Relaxed structures from a DFT study of a C dangling bond (backed by three Si) near the interface of SiO2 on the polar faces of 4H-SiC

They can include metastable forms and reference structures, such as a clean host or a free molecule. Learned potentials proposed many of the starting structures, and made any amorphous part.

A reaction's end (C91FH8O63Si120, net moment 1 μB), relaxed in r2SCAN:
283
Lattice="11.0972 0 0 -0.4268 11.089 0 -0.8096 0.6209 25.9901" pbc="T T T"
C 4.056 4.623 0.497
C 4.942 1.624 0.64
C 3.165 7.602 0.631
C 7.96 1.034 0.746
C 0.966 5.294 0.732
C 6.157 6.849 0.698
C 8.272 9.014 0.699
C 10.852 0.098 0.753
C 10.02 3.034 0.774
C 7.033 3.878 0.781
C 9.177 6.055 0.812
C 0.181 8.273 0.802
C 5.302 9.801 0.775
C 2.32 10.539 0.751
C 1.91 2.35 0.999
Si 3.645 2.886 1.236
Si 2.749 5.834 1.176
Si 5.736 5.117 1.291
Si 4.874 8.071 1.328
Si 1.895 8.8 1.341
Si 7.031 10.31 1.268
Si 1.46 0.622 1.392
Si 6.598 2.165 1.357
Si 0.605 3.567 1.382
Si 8.739 4.303 1.389
Si -0.229 6.572 1.442
Si 7.85 7.31 1.354
Si 9.981 9.486 1.372
Si 4.034 11.032 1.354
Si 9.638 1.352 1.492
C 2.749 5.828 3.129
C 6.595 2.142 3.243
C 3.633 2.89 3.181
C 5.727 5.101 3.195
C 7.872 7.309 3.236
C 4.876 8.061 3.214
C 1.903 8.79 3.232
C 7.033 10.301 3.19
C 4.035 11.025 3.237
C 1.466 0.639 3.281
C 9.605 1.377 3.329
C 0.612 3.607 3.274
C 8.735 4.345 3.263
C -0.229 6.563 3.294
C 9.998 9.509 3.257
Si 2.341 4.112 3.825
Si 4.447 6.33 3.824
Si 6.589 8.562 3.836
Si 6.17 0.419 3.861
Si 3.185 1.166 3.858
Si 0.212 1.884 3.922
Si 8.301 2.621 3.891
Si 5.316 3.379 3.854
Si 10.441 4.836 3.9
Si 7.437 5.584 3.854
Si 1.494 7.059 3.852
Si 9.577 7.796 3.891
Si 3.605 9.296 3.863
Si 0.616 10.006 3.89
Si 8.726 10.741 3.897
C 2.344 4.116 5.739
C 7.442 5.588 5.748
C 4.454 6.335 5.731
C 6.59 8.558 5.738
C 6.17 0.409 5.756
C 3.186 1.163 5.763
C 0.202 1.889 5.798
C 8.3 2.623 5.773
C 5.317 3.374 5.754
C 10.441 4.843 5.778
C 1.493 7.063 5.75
C 9.583 7.8 5.774
C 3.607 9.295 5.76
C 0.62 10.016 5.784
C 8.725 10.747 5.78
Si 1.483 0.659 6.406
Si 9.581 1.387 6.39
Si 6.588 2.13 6.383
Si 3.615 2.884 6.39
Si 0.64 3.621 6.386
Si 8.727 4.354 6.378
Si 5.731 5.105 6.367
Si 2.763 5.835 6.385
Si -0.217 6.572 6.377
Si 7.864 7.32 6.366
Si 4.884 8.059 6.373
Si 1.908 8.788 6.394
Si 10.009 9.523 6.405
Si 7.016 10.27 6.398
Si 4.038 11.018 6.393
C 7.863 7.328 8.244
C 1.481 0.665 8.297
C 9.579 1.387 8.264
C 6.584 2.122 8.267
C 3.615 2.881 8.291
C 0.646 3.624 8.265
C 8.732 4.354 8.256
C 5.729 5.109 8.251
C 2.761 5.838 8.285
C -0.211 6.579 8.254
C 4.888 8.06 8.27
C 1.909 8.792 8.286
C 10.012 9.531 8.29
C 7.016 10.276 8.291
C 4.037 11.016 8.291
Si 6.994 3.854 8.846
Si 9.164 6.111 8.836
Si 7.877 0.914 8.922
Si 4.885 1.648 8.944
Si 1.912 2.397 8.931
Si 10.041 3.103 8.858
Si 4.036 4.605 8.924
Si 1.054 5.343 8.917
Si 6.166 6.828 8.896
Si 3.191 7.562 8.923
Si 0.2 8.298 8.91
Si 8.298 9.042 8.911
Si 5.311 9.78 8.927
Si 2.333 10.519 8.922
Si -0.662 11.263 8.916
C 10.053 3.095 10.72
C 6.987 3.847 10.698
C 9.164 6.119 10.686
C 7.881 0.921 10.834
C 1.91 2.408 10.838
C 4.04 4.608 10.832
C 1.053 5.343 10.829
C 6.169 6.829 10.795
C 3.196 7.568 10.83
C 0.196 8.295 10.802
C 8.298 9.044 10.808
C 5.312 9.783 10.833
C 2.329 10.523 10.812
C -0.665 11.273 10.809
C 4.883 1.649 10.874
Si 8.734 4.354 11.115
Si 1.475 0.674 11.421
Si 5.773 5.092 11.401
Si -0.256 6.561 11.41
Si 7.884 7.299 11.402
Si 1.899 8.799 11.431
Si 10.016 9.542 11.409
Si 7.023 10.278 11.45
Si 9.59 1.426 11.462
Si 6.608 2.163 11.461
Si 3.604 2.9 11.507
Si 0.606 3.621 11.465
Si 2.767 5.844 11.462
Si 4.904 8.06 11.473
Si 4.024 10.997 11.487
C 8.742 4.34 12.84
C 1.48 0.678 13.279
C 5.818 5.082 13.283
C -0.283 6.536 13.315
C 7.903 7.273 13.302
C 1.881 8.798 13.308
C 10.02 9.56 13.281
C 7.024 10.281 13.339
C 9.588 1.455 13.442
C 6.623 2.177 13.397
C 0.569 3.627 13.421
C 2.787 5.861 13.368
C 4.922 8.057 13.418
C 4.023 10.982 13.409
C 3.587 2.921 13.471
Si 7.639 5.439 13.815
Si 8.359 2.88 13.897
Si 10.198 4.794 13.867
Si 4.557 6.301 13.933
Si 1.424 7.074 13.91
Si 9.598 7.818 13.868
Si 0.621 10.046 13.903
Si 8.732 10.782 13.941
Si 6.172 0.428 13.973
Si 3.167 1.148 13.974
Si 0.23 1.876 14.005
Si 5.351 3.414 13.975
Si 2.253 4.196 14.045
Si 6.664 8.53 13.979
Si 3.561 9.22 14.044
C 8.722 4.408 15.165
H 1.266 7.147 15.357
O 9.539 7.957 15.501
O 6.057 0.426 15.59
O 2.965 1.03 15.608
O 5.511 3.628 15.61
O 4.793 6.171 15.565
O 6.99 8.575 15.614
O 0.676 10.216 15.552
O 8.736 10.534 15.575
O 0.437 1.665 15.669
O 2.009 4.487 15.662
O 3.336 8.956 15.665
Si 8.488 9.025 16.145
Si 1.539 0.55 16.237
H 8.702 4.45 16.25
Si 5.192 4.922 16.53
Si 6.228 0.753 17.147
H 10.412 1.758 17.091
Si 2.41 5.149 17.091
O 2.45 6.764 17.104
Si 3.091 8.259 17.124
O 7.456 1.791 17.3
O 3.887 4.585 17.425
O 4.896 1.47 17.746
O 6.285 5.296 17.657
O 8.755 8.996 17.714
O 1.659 0.426 17.84
O 4.552 8.189 17.8
O 6.085 10.42 17.884
O 10.024 1.545 17.952
O 2.107 9.118 18.082
O 1.494 4.586 18.3
Si 8.61 2.167 18.368
O 8.727 3.792 18.49
O 8.952 6.51 18.666
Si 5.582 9.08 18.653
Si 8.397 8.013 18.94
Si 1.493 10.339 18.955
Si 4.577 2.227 19.146
O 6.786 8.082 19.061
O 3.014 2.616 19.273
Si 5.897 5.055 19.254
O 5.508 3.498 19.415
Si 8.709 5.103 19.442
Si 1.902 3.719 19.617
H 4.849 5.948 19.735
O 0.082 10.02 19.664
O 8.161 1.478 19.765
O 4.856 9.565 20
O 7.25 5.249 20.125
O 0.555 3.003 20.165
O 2.517 10.692 20.182
O 4.988 1.177 20.293
O 9.06 8.598 20.279
O 9.834 4.904 20.582
Si 4.07 10.784 20.688
O 2.447 4.704 20.819
Si -0.999 9.708 20.823
Si -0.512 3.625 21.218
Si 8.68 1.19 21.263
O 9.267 11.014 21.295
O 9.541 2.51 21.69
O 1.036 6.748 21.714
Si 1.691 5.324 22.11
O -0.249 9.049 22.1
O 7.372 0.95 22.199
O 4.534 10.7 22.239
O 0.431 4.268 22.418
Si 0.171 7.648 22.759
Si 5.652 11.551 23.072
O 9.946 6.788 23.185
O 2.557 5.55 23.449
H 0.647 3.611 23.749
O 5.29 1.631 23.823
O 1.127 7.876 24.046
O 8.863 4.446 24.094
O 4.049 3.687 24.2
O 2.721 1.477 24.324
O 9.664 1.967 24.263
O 5.082 5.964 24.315
O 3.919 8.142 24.271
O 6.652 8.249 24.267
O 2.353 10.06 24.329
O 8.732 10.322 24.338
O 6.189 10.672 24.304
O 0.005 11.259 24.319
Si 9.562 5.893 24.475
F 0.91 3.328 24.624
Si 3.662 5.168 24.593
Si 4.101 2.195 24.74
Si 5.315 7.492 24.82
Si 2.425 8.518 24.771
Si 7.317 9.657 24.834
Si 1.506 11.294 24.896
Si 9.63 11.605 24.874
Si 8.791 3.103 25.038
O 7.42 2.156 25.345
O -0.126 5.768 25.292
O 8.48 6.741 25.345
H 6.252 4.481 25.676
H -0.649 8.844 25.697
H 4.459 10.431 25.672

A reaction's end (C91FH8O63Si120, net moment 1 μB), relaxed in r2SCAN:
283
Lattice="11.0972 0 0 -0.4268 11.089 0 -0.8096 0.6209 25.9901" pbc="T T T"
C 4.061 4.632 0.497
C 4.94 1.631 0.632
C 3.169 7.613 0.624
C 10.854 0.111 0.743
C 7.962 1.039 0.737
C 0.967 5.305 0.725
C 6.159 6.858 0.693
C 8.275 9.023 0.693
C 2.321 10.557 0.737
C 1.887 2.389 0.792
C 10.02 3.044 0.771
C 7.034 3.886 0.773
C 9.182 6.063 0.805
C 0.183 8.287 0.792
C 5.303 9.81 0.769
Si 3.655 2.902 1.236
Si 2.752 5.846 1.168
Si 6.6 2.172 1.346
Si 5.74 5.127 1.286
Si 7.853 7.318 1.345
Si 4.877 8.079 1.322
Si 1.897 8.813 1.329
Si 7.033 10.318 1.26
Si 4.035 11.04 1.346
Si 1.456 0.634 1.38
Si 0.587 3.597 1.402
Si 8.739 4.313 1.379
Si -0.228 6.587 1.43
Si 9.983 9.497 1.362
Si 9.638 1.361 1.485
C 2.751 5.839 3.123
C 6.594 2.15 3.232
C 3.619 2.894 3.161
C 5.729 5.109 3.189
C 7.876 7.317 3.228
C 4.879 8.069 3.208
C 1.906 8.803 3.221
C 10.001 9.52 3.248
C 7.034 10.309 3.183
C 4.036 11.033 3.229
C 1.471 0.666 3.256
C 9.605 1.385 3.322
C 0.618 3.61 3.27
C 8.738 4.353 3.255
C -0.223 6.572 3.284
Si 5.313 3.385 3.841
Si 2.343 4.125 3.821
Si 7.439 5.592 3.848
Si 4.45 6.339 3.818
Si 1.497 7.071 3.845
Si 6.592 8.569 3.83
Si 6.172 0.426 3.854
Si 3.188 1.173 3.851
Si 0.21 1.892 3.918
Si 8.3 2.63 3.884
Si 10.442 4.846 3.893
Si 9.581 7.805 3.882
Si 3.608 9.304 3.856
Si 0.619 10.021 3.875
Si 8.727 10.749 3.89
C 6.172 0.416 5.748
C 5.315 3.38 5.741
C 2.346 4.124 5.732
C 7.444 5.594 5.741
C 4.456 6.342 5.724
C 1.495 7.072 5.742
C 6.592 8.564 5.731
C 3.187 1.171 5.755
C 0.203 1.896 5.791
C 8.3 2.63 5.766
C 10.444 4.85 5.769
C 9.586 7.808 5.766
C 3.609 9.303 5.753
C 0.623 10.028 5.769
C 8.726 10.754 5.773
Si 1.484 0.667 6.401
Si 9.581 1.394 6.384
Si 6.588 2.136 6.375
Si 3.615 2.891 6.385
Si 0.642 3.628 6.38
Si 8.729 4.36 6.372
Si 5.732 5.111 6.359
Si 2.765 5.844 6.38
Si -0.215 6.579 6.37
Si 7.866 7.327 6.36
Si 4.887 8.066 6.367
Si 1.91 8.797 6.386
Si 10.012 9.531 6.396
Si 7.017 10.277 6.392
Si 4.039 11.024 6.387
C 8.734 4.359 8.249
C 5.73 5.113 8.243
C -0.209 6.584 8.247
C 7.865 7.334 8.237
C 1.482 0.671 8.291
C 9.58 1.393 8.257
C 6.585 2.128 8.258
C 3.617 2.887 8.284
C 0.647 3.63 8.259
C 2.762 5.843 8.278
C 4.89 8.065 8.264
C 1.91 8.799 8.277
C 10.014 9.537 8.281
C 7.018 10.281 8.284
C 4.038 11.022 8.284
Si 6.996 3.86 8.84
Si 9.165 6.116 8.83
Si 7.878 0.919 8.917
Si 4.886 1.653 8.939
Si 1.913 2.403 8.926
Si 10.042 3.108 8.853
Si 4.037 4.61 8.919
Si 1.056 5.349 8.913
Si 6.168 6.833 8.89
Si 3.192 7.568 8.917
Si 0.201 8.303 8.903
Si 8.3 9.048 8.905
Si 5.312 9.786 8.922
Si 2.335 10.524 8.917
Si -0.661 11.268 8.91
C 10.055 3.098 10.715
C 6.989 3.851 10.691
C 9.166 6.122 10.68
C 7.882 0.925 10.828
C 1.911 2.412 10.832
C 4.042 4.612 10.826
C 1.055 5.346 10.823
C 6.17 6.833 10.788
C 3.197 7.571 10.824
C 0.197 8.299 10.795
C 8.3 9.048 10.801
C 5.314 9.787 10.827
C 2.331 10.527 10.805
C -0.664 11.277 10.802
C 4.884 1.653 10.869
Si 8.736 4.357 11.111
Si 1.476 0.678 11.415
Si 5.775 5.095 11.396
Si -0.254 6.564 11.405
Si 7.885 7.302 11.396
Si 1.901 8.802 11.426
Si 10.018 9.546 11.404
Si 7.024 10.282 11.446
Si 9.591 1.429 11.458
Si 6.61 2.166 11.456
Si 3.605 2.904 11.504
Si 0.608 3.625 11.462
Si 2.768 5.847 11.461
Si 4.906 8.063 11.469
Si 4.026 11.001 11.483
C 8.743 4.342 12.835
C 1.481 0.68 13.272
C 5.82 5.083 13.277
C -0.281 6.538 13.308
C 7.905 7.274 13.294
C 1.883 8.8 13.301
C 10.021 9.562 13.274
C 7.025 10.283 13.336
C 9.589 1.456 13.438
C 6.624 2.179 13.39
C 0.57 3.629 13.416
C 2.788 5.862 13.367
C 4.924 8.058 13.412
C 4.024 10.983 13.405
C 3.588 2.924 13.468
Si 7.64 5.441 13.81
Si 8.36 2.882 13.893
Si 10.2 4.796 13.863
Si 4.559 6.302 13.932
Si 1.425 7.076 13.907
Si 9.6 7.819 13.86
Si 0.622 10.049 13.896
Si 8.733 10.782 13.94
Si 6.173 0.431 13.972
Si 3.168 1.15 13.97
Si 0.231 1.877 14.001
Si 5.353 3.415 13.97
Si 2.252 4.198 14.05
Si 6.666 8.531 13.975
Si 3.562 9.22 14.04
C 8.723 4.41 15.161
H 1.264 7.151 15.354
O 9.542 7.954 15.492
O 0.676 10.218 15.543
O 6.057 0.436 15.588
O 2.965 1.03 15.602
O 5.518 3.627 15.602
O 4.8 6.168 15.562
O 6.992 8.571 15.609
O 8.738 10.528 15.573
O 0.439 1.666 15.662
O 2 4.484 15.667
O 3.339 8.949 15.658
Si 8.491 9.017 16.144
Si 1.539 0.551 16.233
H 8.703 4.452 16.247
Si 5.194 4.916 16.529
Si 6.224 0.754 17.15
H 10.406 1.767 17.086
Si 2.409 5.138 17.102
O 2.458 6.754 17.096
Si 3.09 8.251 17.118
O 7.449 1.795 17.307
O 3.888 4.569 17.415
O 6.284 5.287 17.657
O 8.763 8.972 17.711
O 4.887 1.459 17.752
O 4.548 8.191 17.8
O 1.233 11.51 17.833
O 10.017 1.536 17.942
O 6.088 10.414 17.871
O 2.093 9.107 18.064
O 1.507 4.593 18.328
Si 8.608 2.158 18.377
O 8.725 3.78 18.518
Si 5.589 9.077 18.648
O 8.955 6.489 18.691
Si 8.4 7.994 18.943
Si 1.489 10.327 18.942
Si 4.56 2.222 19.15
O 6.789 8.072 19.05
O 2.996 2.607 19.278
Si 5.889 5.047 19.254
O 5.495 3.491 19.413
Si 8.707 5.086 19.48
Si 1.888 3.712 19.65
H 4.836 5.942 19.724
O 0.077 10.015 19.651
O 8.162 1.444 19.761
O 4.877 9.566 19.999
O 7.234 5.242 20.135
O 0.523 3.013 20.175
O 2.523 10.664 20.164
O 4.974 1.174 20.3
O 9.06 8.59 20.279
O 9.807 4.886 20.639
Si 4.07 10.774 20.682
Si -0.993 9.696 20.819
O 2.441 4.657 20.875
Si 8.68 1.169 21.262
Si -0.513 3.614 21.282
O 9.269 10.993 21.304
O 9.521 2.488 21.701
O 1.045 6.7 21.743
H 1.393 1.063 21.861
O -0.225 9.029 22.081
O 7.367 0.921 22.193
Si 1.653 5.253 22.17
O 4.521 10.687 22.238
O 0.413 4.223 22.485
Si 0.185 7.629 22.753
Si 5.645 11.535 23.063
O 9.95 6.793 23.19
O 2.538 5.531 23.496
O 5.292 1.618 23.821
O 8.837 4.455 24.094
O 1.127 7.882 24.052
O 4.082 3.693 24.208
O 2.717 1.494 24.305
O 9.689 1.986 24.263
O 5.087 5.971 24.314
O 3.927 8.152 24.265
O 6.667 8.244 24.268
O 2.365 10.069 24.322
O 8.727 10.339 24.33
O 6.177 10.66 24.302
O 0.006 11.247 24.315
Si 9.579 5.881 24.466
Si 3.673 5.171 24.597
Si 4.106 2.196 24.728
Si 5.32 7.499 24.813
Si 2.429 8.525 24.761
Si 7.32 9.66 24.827
Si 1.51 11.302 24.876
Si 9.632 11.616 24.861
Si 8.798 3.111 25.029
O 7.432 2.155 25.337
F 0.933 3.06 25.347
O -0.111 5.708 25.289
O 8.521 6.758 25.344
H 6.254 4.492 25.668
H -0.648 8.856 25.687
H 4.461 10.439 25.666

A reaction's end (C91FH7O63Si120), relaxed in r2SCAN:
282
Lattice="11.0972 0 0 -0.4268 11.089 0 -0.8096 0.6209 25.9901" pbc="T T T"
C 4.057 4.632 0.5
C 4.934 1.631 0.633
C 3.164 7.613 0.627
C 10.85 0.11 0.745
C 7.958 1.039 0.74
C 0.962 5.305 0.728
C 6.154 6.858 0.696
C 8.271 9.023 0.696
C 2.316 10.558 0.737
C 1.882 2.389 0.795
C 10.015 3.044 0.774
C 7.03 3.885 0.776
C 9.177 6.063 0.808
C 0.179 8.287 0.795
C 5.299 9.81 0.772
Si 3.651 2.902 1.239
Si 2.747 5.846 1.171
Si 6.594 2.171 1.348
Si 5.736 5.127 1.29
Si 7.849 7.318 1.348
Si 4.872 8.079 1.325
Si 1.892 8.814 1.331
Si 7.029 10.317 1.263
Si 4.03 11.04 1.348
Si 1.452 0.634 1.383
Si 0.582 3.597 1.405
Si 8.735 4.313 1.382
Si -0.232 6.587 1.433
Si 9.978 9.498 1.365
Si 9.634 1.361 1.488
C 2.746 5.839 3.126
C 6.589 2.149 3.235
C 3.615 2.894 3.163
C 5.724 5.109 3.192
C 7.871 7.317 3.232
C 4.874 8.069 3.211
C 1.901 8.804 3.223
C 7.03 10.309 3.186
C 4.031 11.033 3.232
C 1.466 0.666 3.259
C 9.601 1.385 3.325
C 0.613 3.61 3.273
C 8.733 4.353 3.258
C -0.228 6.572 3.287
C 9.996 9.52 3.25
Si 5.308 3.385 3.844
Si 2.338 4.125 3.824
Si 4.445 6.339 3.821
Si 1.492 7.071 3.848
Si 6.587 8.569 3.833
Si 6.167 0.426 3.856
Si 3.184 1.173 3.854
Si 0.205 1.892 3.921
Si 8.295 2.63 3.887
Si 10.437 4.846 3.896
Si 7.434 5.592 3.851
Si 9.576 7.805 3.885
Si 3.603 9.304 3.859
Si 0.614 10.021 3.878
Si 8.722 10.748 3.893
C 5.31 3.38 5.744
C 2.341 4.124 5.735
C 7.439 5.594 5.744
C 4.451 6.342 5.727
C 1.49 7.072 5.745
C 6.587 8.564 5.734
C 6.167 0.415 5.751
C 3.182 1.171 5.758
C 0.198 1.896 5.795
C 8.295 2.63 5.769
C 10.439 4.85 5.772
C 9.581 7.808 5.769
C 3.604 9.303 5.756
C 0.618 10.028 5.772
C 8.721 10.754 5.776
Si 1.479 0.667 6.404
Si 9.576 1.394 6.388
Si 6.583 2.136 6.378
Si 3.61 2.891 6.388
Si 0.637 3.628 6.384
Si 8.724 4.36 6.375
Si 5.727 5.111 6.362
Si 2.76 5.844 6.383
Si -0.219 6.579 6.374
Si 7.862 7.327 6.364
Si 4.882 8.066 6.371
Si 1.905 8.797 6.389
Si 10.007 9.531 6.4
Si 7.012 10.277 6.395
Si 4.035 11.024 6.39
C 5.725 5.113 8.246
C 7.86 7.334 8.24
C 1.478 0.671 8.294
C 9.575 1.393 8.26
C 6.58 2.128 8.262
C 3.612 2.887 8.288
C 0.642 3.629 8.262
C 8.729 4.359 8.252
C 2.757 5.843 8.282
C -0.214 6.584 8.25
C 4.885 8.065 8.267
C 1.905 8.798 8.281
C 10.009 9.537 8.284
C 7.013 10.281 8.288
C 4.033 11.022 8.288
Si 6.991 3.86 8.844
Si 9.16 6.116 8.833
Si 7.872 0.919 8.92
Si 4.881 1.653 8.943
Si 1.908 2.403 8.929
Si 10.037 3.108 8.857
Si 4.032 4.61 8.922
Si 1.051 5.348 8.916
Si 6.162 6.833 8.893
Si 3.187 7.568 8.921
Si 0.196 8.303 8.907
Si 8.295 9.048 8.908
Si 5.307 9.785 8.925
Si 2.33 10.524 8.92
Si -0.666 11.268 8.913
C 10.05 3.098 10.718
C 6.983 3.851 10.695
C 9.16 6.122 10.683
C 7.877 0.925 10.832
C 1.906 2.412 10.836
C 4.036 4.612 10.83
C 1.05 5.346 10.827
C 6.165 6.832 10.792
C 3.191 7.571 10.828
C 0.192 8.298 10.798
C 8.295 9.048 10.804
C 5.309 9.786 10.831
C 2.326 10.526 10.809
C -0.669 11.277 10.806
C 4.879 1.653 10.873
Si 8.731 4.357 11.114
Si 1.471 0.677 11.419
Si 5.77 5.095 11.4
Si -0.259 6.564 11.409
Si 7.88 7.302 11.4
Si 1.895 8.802 11.43
Si 10.012 9.545 11.408
Si 7.019 10.282 11.45
Si 9.586 1.428 11.462
Si 6.605 2.166 11.46
Si 3.6 2.904 11.508
Si 0.603 3.625 11.466
Si 2.763 5.847 11.465
Si 4.9 8.063 11.473
Si 4.021 11 11.487
C 8.738 4.342 12.839
C 1.476 0.68 13.276
C 5.814 5.083 13.281
C -0.286 6.537 13.312
C 7.899 7.274 13.298
C 1.877 8.799 13.305
C 10.015 9.562 13.278
C 7.02 10.283 13.339
C 9.584 1.456 13.442
C 6.619 2.179 13.395
C 0.564 3.629 13.421
C 2.782 5.862 13.371
C 4.918 8.058 13.416
C 4.019 10.983 13.409
C 3.582 2.923 13.472
Si 7.635 5.441 13.813
Si 8.354 2.882 13.897
Si 10.194 4.796 13.867
Si 4.553 6.302 13.936
Si 1.42 7.076 13.911
Si 9.595 7.819 13.864
Si 0.617 10.048 13.9
Si 8.728 10.781 13.943
Si 6.168 0.43 13.976
Si 3.163 1.149 13.974
Si 0.226 1.877 14.005
Si 5.347 3.415 13.975
Si 6.661 8.53 13.978
Si 3.556 9.219 14.045
Si 2.247 4.198 14.055
C 8.717 4.41 15.164
H 1.26 7.15 15.358
O 9.536 7.953 15.496
O 0.671 10.217 15.548
O 6.053 0.432 15.592
O 2.96 1.029 15.606
O 5.511 3.627 15.607
O 4.793 6.167 15.566
O 6.987 8.571 15.612
O 8.733 10.527 15.576
O 0.434 1.666 15.666
O 1.995 4.484 15.672
O 3.33 8.946 15.663
Si 8.485 9.017 16.147
Si 1.534 0.55 16.237
H 8.697 4.452 16.25
Si 5.188 4.917 16.534
H 10.402 1.763 17.09
Si 2.401 5.136 17.11
O 2.448 6.753 17.107
Si 3.085 8.249 17.125
Si 6.221 0.753 17.154
O 7.448 1.791 17.31
O 3.882 4.571 17.422
O 6.279 5.287 17.662
O 8.754 8.973 17.715
O 4.885 1.462 17.753
O 4.546 8.185 17.8
O 1.229 11.51 17.838
O 10.016 1.536 17.947
O 6.08 10.413 17.879
O 2.097 9.112 18.075
O 1.501 4.585 18.335
Si 8.606 2.158 18.38
O 8.722 3.78 18.516
O 8.95 6.491 18.695
Si 5.58 9.074 18.652
Si 8.393 7.995 18.948
Si 1.485 10.331 18.95
O 6.781 8.073 19.059
Si 4.561 2.221 19.153
O 2.998 2.606 19.286
Si 5.889 5.046 19.26
O 5.495 3.49 19.419
Si 8.707 5.085 19.48
Si 1.886 3.707 19.659
H 4.838 5.941 19.732
O 0.072 10.012 19.654
O 8.16 1.446 19.765
O 4.856 9.56 19.999
O 7.235 5.239 20.139
O 0.532 2.998 20.195
O 2.51 10.677 20.179
O 4.976 1.169 20.299
O 9.052 8.592 20.283
O 9.814 4.882 20.632
Si 4.061 10.774 20.686
Si -0.998 9.696 20.823
O 2.437 4.659 20.88
Si 8.678 1.171 21.266
Si -0.513 3.612 21.287
O 9.272 10.999 21.307
O 9.515 2.492 21.706
O 1.041 6.703 21.746
O -0.23 9.03 22.085
O 7.365 0.919 22.196
Si 1.649 5.256 22.174
O 4.518 10.686 22.241
O 0.408 4.227 22.491
Si 0.18 7.63 22.756
Si 5.642 11.535 23.065
O 9.944 6.793 23.193
O 2.535 5.535 23.5
O 5.289 1.62 23.822
O 8.832 4.456 24.097
O 1.12 7.882 24.057
O 4.074 3.693 24.209
O 2.713 1.492 24.299
O 9.683 1.987 24.266
O 5.084 5.971 24.318
O 3.922 8.15 24.269
O 6.662 8.245 24.271
O 2.36 10.068 24.325
O 8.723 10.339 24.333
O 6.173 10.661 24.306
O 0.002 11.252 24.31
Si 9.574 5.881 24.469
Si 3.668 5.171 24.6
Si 4.101 2.195 24.727
Si 5.315 7.499 24.817
Si 2.424 8.524 24.764
Si 7.316 9.661 24.83
Si 1.506 11.303 24.875
Si 9.629 11.616 24.862
Si 8.792 3.111 25.032
O 7.426 2.155 25.34
F 0.93 3.058 25.349
O -0.116 5.706 25.292
O 8.518 6.759 25.347
H 6.25 4.492 25.671
H -0.652 8.856 25.69
H 4.457 10.438 25.669
